Relaxed structures: Fm-3m Au(111) on R-3 MgPSe3(0001)

19 cells of Au(111) on 4 of MgPSe3(0001), with [32-5] along [1-210]; the film is strained by +0.9% and +0.9% in the plane and −1.3% along its normal. The learned potential PET-MAD placed the film on the substrate, for up to three pairs of terminations. DFT then relaxed up to 6 Å on each side of the interface, with the rest of the substrate held and the rest of the film rigid, and the same atoms of each slab alone.

The interface (Au95Mg24P24Se72), relaxed in r2SCAN+rVV10:
215
Lattice="12.7836 0 0 -6.3918 11.0709 0 0 0 43.2" pbc="T T F"
Se 4.251 0.018 7.027
Se 10.643 0.018 7.027
Se 1.085 1.837 7.027
Se 7.476 1.837 7.027
Se 4.244 3.675 7.027
Se 10.636 3.675 7.027
Se 1.055 5.553 7.027
Se 7.447 5.553 7.027
Se -2.111 7.373 7.027
Se 4.281 7.373 7.027
Se 1.048 9.21 7.027
Se 7.44 9.21 7.027
P 3.195 1.844 7.629
P 9.586 1.844 7.629
P -0.001 7.38 7.629
P 6.39 7.38 7.629
Mg -0.004 3.691 8.733
Mg 6.388 3.691 8.733
Mg -3.199 9.227 8.733
Mg 3.192 9.227 8.733
Mg 6.388 0.001 8.751
Mg 12.78 0.001 8.751
Mg 3.192 5.537 8.751
Mg 9.584 5.537 8.751
P 3.195 1.847 9.843
P 9.587 1.847 9.843
P -0.001 7.382 9.843
P 6.391 7.382 9.843
Se 2.148 0.017 10.448
Se 8.54 0.017 10.448
Se 2.131 3.669 10.448
Se 8.523 3.669 10.448
Se -1.048 5.552 10.448
Se 5.344 5.552 10.448
Se -1.064 9.204 10.448
Se 5.327 9.204 10.448
Se 5.304 1.856 10.451
Se 11.695 1.856 10.451
Se 2.108 7.391 10.451
Se 8.499 7.391 10.451
Se 1.035 1.837 13.735
Se 7.427 1.837 13.735
Se -2.122 3.72 13.735
Se 4.269 3.72 13.735
Se 1.087 5.513 13.735
Se 7.479 5.513 13.735
Se -2.161 7.373 13.735
Se 4.231 7.373 13.735
Se -5.318 9.256 13.735
Se 1.073 9.256 13.735
Se -2.109 11.049 13.735
Se 4.283 11.049 13.735
P 0 0 14.339
P 6.392 0 14.339
P -3.196 5.535 14.339
P 3.196 5.535 14.339
Mg 3.196 1.845 15.422
Mg 9.588 1.845 15.422
Mg 0 7.381 15.422
Mg 6.392 7.381 15.422
Mg 0 3.69 15.472
Mg 6.392 3.69 15.472
Mg -3.196 9.226 15.472
Mg 3.196 9.226 15.472
P 0 0 16.555
P 6.392 0 16.555
P -3.196 5.535 16.555
P 3.196 5.535 16.555
Se 2.109 0.022 17.159
Se 8.501 0.022 17.159
Se 5.318 1.815 17.159
Se 11.71 1.815 17.159
Se 2.161 3.698 17.159
Se 8.553 3.698 17.159
Se -1.087 5.558 17.159
Se 5.305 5.558 17.159
Se 2.122 7.351 17.159
Se 8.514 7.351 17.159
Se -1.035 9.234 17.159
Se 5.357 9.234 17.159
Se 10.623 0 20.403
Se 1.055 1.879 20.394
Se 7.452 1.875 20.398
Se -2.124 3.691 20.411
Se 4.269 3.686 20.392
Se 1.034 5.539 20.394
Se 7.427 5.533 20.404
Se -2.138 7.407 20.402
Se 4.264 7.412 20.396
Se -5.317 9.219 20.392
Se 1.079 9.215 20.395
Se -2.157 11.067 20.385
P -0.007 3.703 21.003
P 6.38 3.696 21.001
P -3.205 9.235 20.994
P 3.19 9.23 21.003
Mg 6.383 0.003 22.083
Mg 12.774 0.009 22.088
Mg 3.188 1.849 22.1
Mg 9.578 1.854 22.123
Mg 3.189 5.546 22.081
Mg 9.574 5.548 22.106
Mg -0.01 7.39 22.115
Mg 6.387 7.391 22.117
P 0.001 3.704 23.217
P 6.372 3.692 23.215
P -3.209 9.241 23.206
P 3.19 9.228 23.218
Se 2.117 0.001 23.807
Se -1.047 1.876 23.84
Se 5.319 1.858 23.822
Se 2.116 3.71 23.822
Se 8.485 3.699 23.829
Se -1.055 5.53 23.84
Se 5.309 5.513 23.832
Se -4.256 7.408 23.829
Se 2.143 7.389 23.822
Se 5.302 9.238 23.828
Se -1.097 9.253 23.819
Se 2.123 11.054 23.82
Au 1.892 0.873 26.842
Au 4.588 2.053 26.829
Au 2.221 3.798 26.812
Au 4.916 4.97 26.832
Au -0.135 5.558 26.845
Au 2.557 6.723 26.834
Au 6.94 0.303 26.875
Au 9.627 1.461 26.88
Au -0.472 2.616 26.857
Au 7.287 3.208 26.883
Au 9.967 4.378 26.876
Au 7.61 6.122 26.884
Au -2.488 7.298 26.885
Au 5.25 7.877 26.865
Au 0.205 8.469 26.871
Au -4.846 9.036 26.89
Au 2.893 9.63 26.904
Au -2.139 10.214 26.881
Au 5.585 10.781 26.873
Au 5.235 0.494 29.21
Au 0.206 1.057 29.206
Au 7.93 1.645 29.222
Au 2.887 2.231 29.183
Au 10.632 2.807 29.215
Au 5.567 3.4 29.194
Au 0.538 3.967 29.184
Au 8.27 4.558 29.223
Au 3.213 5.133 29.181
Au -1.817 5.715 29.215
Au 5.904 6.299 29.208
Au 0.865 6.876 29.201
Au -4.18 7.467 29.225
Au 3.55 8.038 29.212
Au -1.492 8.634 29.22
Au 6.244 9.212 29.219
Au 1.191 9.799 29.224
Au -3.841 10.387 29.213
Au 3.899 10.966 29.225
Au 8.591 0.079 31.529
Au 3.544 0.662 31.529
Au 11.282 1.245 31.529
Au 6.236 1.827 31.529
Au 1.19 2.41 31.529
Au 8.927 2.993 31.529
Au 3.881 3.575 31.529
Au -1.165 4.158 31.529
Au 6.572 4.741 31.529
Au 1.526 5.323 31.529
Au 9.264 5.906 31.529
Au 4.217 6.489 31.529
Au -0.829 7.071 31.529
Au 6.909 7.654 31.529
Au 1.862 8.237 31.529
Au -3.184 8.819 31.529
Au 4.554 9.402 31.529
Au -0.492 9.985 31.529
Au -5.539 10.568 31.529
Au 6.906 0.277 33.867
Au 1.86 0.859 33.867
Au 9.597 1.442 33.867
Au 4.551 2.025 33.867
Au -0.495 2.607 33.867
Au 7.242 3.19 33.867
Au 2.196 3.773 33.867
Au 9.934 4.356 33.867
Au 4.888 4.938 33.867
Au -0.158 5.521 33.867
Au 7.579 6.104 33.867
Au 2.533 6.686 33.867
Au -2.513 7.269 33.867
Au 5.224 7.852 33.867
Au 0.178 8.434 33.867
Au -4.868 9.017 33.867
Au 2.869 9.6 33.867
Au -2.177 10.182 33.867
Au 5.56 10.765 33.867
Au 5.226 0.472 36.258
Au 0.18 1.055 36.258
Au 7.917 1.637 36.258
Au 2.871 2.22 36.258
Au 10.609 2.803 36.258
Au 5.563 3.385 36.258
Au 0.516 3.968 36.258
Au 8.254 4.551 36.258
Au 3.208 5.133 36.258
Au -1.838 5.716 36.258
Au 5.899 6.299 36.258
Au 0.853 6.881 36.258
Au -4.193 7.464 36.258
Au 3.544 8.047 36.258
Au -1.502 8.63 36.258
Au 6.235 9.212 36.258
Au 1.189 9.795 36.258
Au -3.857 10.377 36.258
Au 3.88 10.96 36.258

The strained slab of Fm-3m Au(111) alone (Au95), relaxed in r2SCAN+rVV10:
95
Lattice="12.7836 0 0 -6.3918 11.0709 0 0 0 23.04" pbc="T T F"
Au 6.935 0.311 6.863
Au 1.889 0.893 6.863
Au 9.626 1.476 6.863
Au 4.58 2.058 6.863
Au -0.466 2.641 6.863
Au 7.271 3.224 6.863
Au 2.225 3.807 6.863
Au 9.962 4.389 6.863
Au 4.917 4.972 6.863
Au -0.13 5.554 6.863
Au 7.608 6.137 6.863
Au 2.562 6.72 6.863
Au -2.484 7.302 6.863
Au 5.253 7.886 6.863
Au 0.207 8.468 6.863
Au -4.839 9.05 6.863
Au 2.898 9.633 6.863
Au -2.148 10.216 6.863
Au 5.589 10.799 6.863
Au 5.245 0.496 9.21
Au 0.199 1.079 9.21
Au 7.937 1.662 9.21
Au 2.891 2.245 9.21
Au 10.628 2.827 9.21
Au 5.582 3.41 9.21
Au 0.536 3.992 9.21
Au 8.273 4.575 9.21
Au 3.227 5.158 9.21
Au -1.819 5.74 9.21
Au 5.918 6.324 9.21
Au 0.872 6.906 9.21
Au -4.174 7.488 9.21
Au 3.563 8.071 9.21
Au -1.483 8.653 9.21
Au 6.255 9.237 9.21
Au 1.208 9.819 9.21
Au -3.838 10.402 9.21
Au 3.899 10.985 9.21
Au 8.604 0.107 11.526
Au 3.557 0.689 11.526
Au 11.295 1.272 11.526
Au 6.249 1.855 11.526
Au 1.202 2.437 11.526
Au 8.94 3.02 11.526
Au 3.894 3.603 11.526
Au -1.152 4.185 11.526
Au 6.585 4.768 11.526
Au 1.539 5.351 11.526
Au 9.276 5.933 11.526
Au 4.23 6.516 11.526
Au -0.816 7.099 11.526
Au 6.922 7.681 11.526
Au 1.875 8.264 11.526
Au -3.171 8.847 11.526
Au 4.567 9.43 11.526
Au -0.48 10.012 11.526
Au -5.526 10.595 11.526
Au 6.919 0.304 13.864
Au 1.873 0.887 13.864
Au 9.61 1.47 13.864
Au 4.564 2.052 13.864
Au -0.482 2.635 13.864
Au 7.255 3.218 13.864
Au 2.209 3.8 13.864
Au 9.947 4.383 13.864
Au 4.901 4.966 13.864
Au -0.146 5.548 13.864
Au 7.592 6.131 13.864
Au 2.546 6.714 13.864
Au -2.501 7.296 13.864
Au 5.237 7.879 13.864
Au 0.191 8.462 13.864
Au -4.855 9.044 13.864
Au 2.882 9.627 13.864
Au -2.164 10.21 13.864
Au 5.573 10.792 13.864
Au 5.239 0.499 16.256
Au 0.193 1.082 16.256
Au 7.93 1.665 16.256
Au 2.884 2.247 16.256
Au 10.622 2.83 16.256
Au 5.575 3.413 16.256
Au 0.529 3.995 16.256
Au 8.267 4.578 16.256
Au 3.221 5.161 16.256
Au -1.826 5.744 16.256
Au 5.912 6.326 16.256
Au 0.866 6.909 16.256
Au -4.18 7.492 16.256
Au 3.557 8.074 16.256
Au -1.489 8.657 16.256
Au 6.248 9.24 16.256
Au 1.202 9.822 16.256
Au -3.844 10.405 16.256
Au 3.893 10.988 16.256
